Relaxed surfaces of Fe3NiSi (R3m)

Miller indices refer to the conventional cell with roughly a = 4.0 Å, c = 24.3 Å. A slab's termination, or an adsorbate's site, needn't be the most stable one. Unless it was free, the lattice is the bulk crystal's, which may come from another functional.

A (1 0 -1 10) slab (36 Fe, 12 Ni and 12 Si atoms, net moment 98.3 μB), relaxed in r2SCAN with the first 20 atoms held:
60
Lattice="3.9736 0 0 0 14.0946 0 0 0 24.2022" pbc="T T F"
Ni 1.987 1.42 11.094
Fe 0 2.826 11.098
Fe 1.987 4.217 11.125
Si 0 5.62 11.133
Ni 1.987 7.033 11.129
Fe 0 8.463 11.1
Fe 1.987 9.849 11.133
Fe 0 11.294 11.084
Fe 1.987 12.713 11.069
Si 0 14.084 11.123
Fe 1.987 0 13.083
Fe 0 1.42 13.069
Si 1.987 2.79 13.123
Ni 0 4.221 13.093
Fe 1.987 5.627 13.098
Fe 0 7.017 13.125
Si 1.987 8.421 13.133
Ni 0 9.834 13.128
Fe 1.987 11.264 13.099
Fe 0 12.649 13.133
Fe 1.987 7.162 7.045
Fe 0 11.323 7.049
Si 0 0.091 7.128
Fe 0 2.796 7.106
Fe 1.987 4.287 7.102
Fe 0 5.748 7.067
Si 0 8.59 7.135
Fe 1.987 12.796 7.09
Ni 1.987 1.43 7.226
Ni 1.987 9.918 7.19
Fe 1.987 0.007 9.11
Fe 0 1.423 9.15
Si 1.987 2.811 9.128
Ni 0 4.23 9.111
Fe 1.987 5.653 9.071
Fe 0 7.054 9.116
Fe 1.987 8.501 9.097
Fe 0 9.94 9.094
Si 1.987 11.3 9.103
Ni 0 12.711 9.085
Fe 1.987 1.368 15.115
Fe 0 2.8 15.113
Fe 1.987 4.217 15.114
Si 0 5.621 15.112
Ni 1.987 7.027 15.1
Fe 0 8.419 15.094
Fe 1.987 9.841 15.101
Ni 1.987 12.612 15.119
Fe 0 14.046 15.081
Si 0 11.224 15.163
Ni 0 1.286 17.042
Ni 0 9.812 17.012
Fe 1.987 2.7 17.127
Fe 1.987 5.598 17.082
Fe 0 7.103 17.132
Si 1.987 8.514 17.096
Fe 0 12.697 17.118
Si 1.987 14.057 17.129
Fe 0 4.167 17.166
Fe 1.987 11.23 17.155

A (11-20) slab (36 Fe, 12 Ni and 12 Si atoms, net moment 98.4 μB), relaxed in r2SCAN:
60
Lattice="6.8825 0 0 2.2942 8.19 0 0 0 24.074" pbc="T T F"
Fe 4.599 1.688 7.024
Fe 6.806 4.904 7.028
Fe 2.244 5.709 7.036
Fe 6.97 7.356 7.043
Si 0.076 0.022 7.086
Fe 6.968 2.41 7.068
Si 2.362 3.212 7.085
Fe 4.608 6.605 7.078
Ni 2.324 0.838 7.173
Ni 4.548 4.103 7.202
Si 5.729 3.239 9.043
Fe 5.732 5.722 9.037
Ni 5.726 0.843 9.058
Fe 1.135 1.653 9.075
Fe 3.448 2.422 9.085
Ni 8.004 4.068 9.063
Fe 3.399 4.927 9.063
Fe 8.029 6.572 9.054
Fe 3.443 7.394 9.068
Si 5.734 8.187 9.052
Ni 2.291 0.832 11.049
Si 2.276 3.247 11.041
Ni 4.571 4.073 11.036
Fe 6.869 4.927 11.045
Fe 4.578 6.581 11.048
Fe 6.875 7.419 11.041
Si 9.168 8.182 11.042
Fe 4.585 1.649 11.054
Fe 6.863 2.448 11.055
Fe 2.279 5.712 11.056
Ni 5.733 0.832 13.025
Fe 1.143 1.649 13.02
Fe 3.422 2.448 13.019
Si 5.718 3.247 13.033
Ni 8.012 4.073 13.038
Fe 3.427 4.927 13.029
Fe 5.72 5.712 13.018
Fe 8.02 6.581 13.026
Fe 3.434 7.419 13.033
Si 5.727 8.182 13.032
Ni 2.284 0.843 15.016
Fe 4.577 1.653 14.999
Fe 6.89 2.422 14.989
Si 2.288 3.239 15.031
Ni 4.563 4.068 15.011
Fe 6.84 4.927 15.011
Fe 2.29 5.722 15.037
Fe 4.588 6.572 15.02
Fe 6.884 7.394 15.006
Si 2.293 8.187 15.022
Ni 5.765 0.838 16.901
Ni 7.989 4.103 16.872
Si 3.518 0.022 16.988
Fe 1.158 1.688 17.05
Fe 3.527 2.41 17.006
Si 5.803 3.212 16.989
Fe 3.365 4.904 17.046
Fe 5.685 5.709 17.038
Fe 8.049 6.605 16.997
Fe 3.529 7.356 17.031

A (10-17) slab (30 Fe, 10 Ni and 10 Si atoms, net moment 82.1 μB), relaxed in r2SCAN with the first 18 atoms held:
50
Lattice="3.9736 0 0 -1.9868 11.4696 0 0 0 26.2232" pbc="T T F"
Si 0 9.772 11.044
Ni 1.987 11.164 11.286
Fe 1.987 1.108 11.507
Fe 0 2.466 11.781
Fe 1.987 3.898 11.985
Fe 0 5.298 12.218
Si 1.987 6.639 12.51
Ni 0 8.053 12.73
Fe 1.987 9.436 12.98
Fe 0 10.8 13.249
Si 0 0.712 13.502
Ni 1.987 2.104 13.743
Fe 0 3.517 13.964
Fe 1.987 4.875 14.239
Fe 0 6.307 14.442
Fe 1.987 7.707 14.675
Si 0 9.048 14.967
Ni 1.987 10.462 15.188
Fe 0 10.704 7.153
Fe 0 0.651 7.338
Si 1.987 1.971 7.618
Ni 0 3.255 7.933
Fe 1.987 4.647 8.02
Fe 0 6.079 8.316
Si 1.987 7.418 8.612
Ni 0 8.764 8.861
Fe 1.987 10.107 8.888
Fe 1.987 0.07 9.318
Fe 0 1.487 9.559
Fe 1.987 2.914 9.795
Si 0 4.258 10.046
Ni 1.987 5.641 10.272
Fe 0 7.027 10.524
Fe 1.987 8.403 10.804
Fe 1.987 0.353 15.457
Fe 0 1.765 15.691
Si 1.987 3.123 15.976
Ni 0 4.494 16.181
Fe 1.987 5.906 16.386
Fe 0 7.308 16.678
Fe 1.987 8.705 16.916
Si 0 0.139 17.414
Fe 0 10.142 17.369
Ni 1.987 1.427 17.568
Fe 0 2.793 17.958
Fe 1.987 4.225 18.151
Si 0 5.535 18.414
Ni 1.987 6.846 18.551
Fe 0 8.149 18.906
Fe 1.987 9.683 19.036

A (0001) slab (12 Fe, 4 Ni and 4 Si atoms, net moment 32.3 μB), relaxed in r2SCAN with the first 8 atoms held:
20
Lattice="3.9736 0 0 -1.9868 3.4413 0 0 0 29.7342" pbc="T T F"
Fe 0 0 12.053
Si 0 2.294 12.805
Ni 1.987 1.147 13.661
Fe 0 0 14.474
Fe 0 2.294 15.26
Si 1.987 1.147 16.069
Ni 0 0 16.894
Fe 0 2.294 17.748
Fe 0 0 7.214
Si 0 2.294 7.957
Ni 1.987 1.147 8.591
Fe 0 0 9.572
Fe 0 2.294 10.366
Fe 1.987 1.147 11.19
Fe 1.987 1.147 18.533
Fe 0 0 19.392
Fe 0 2.294 20.252
Si 1.987 1.147 21.069
Ni 0 0 21.793
Fe 0 2.294 22.586
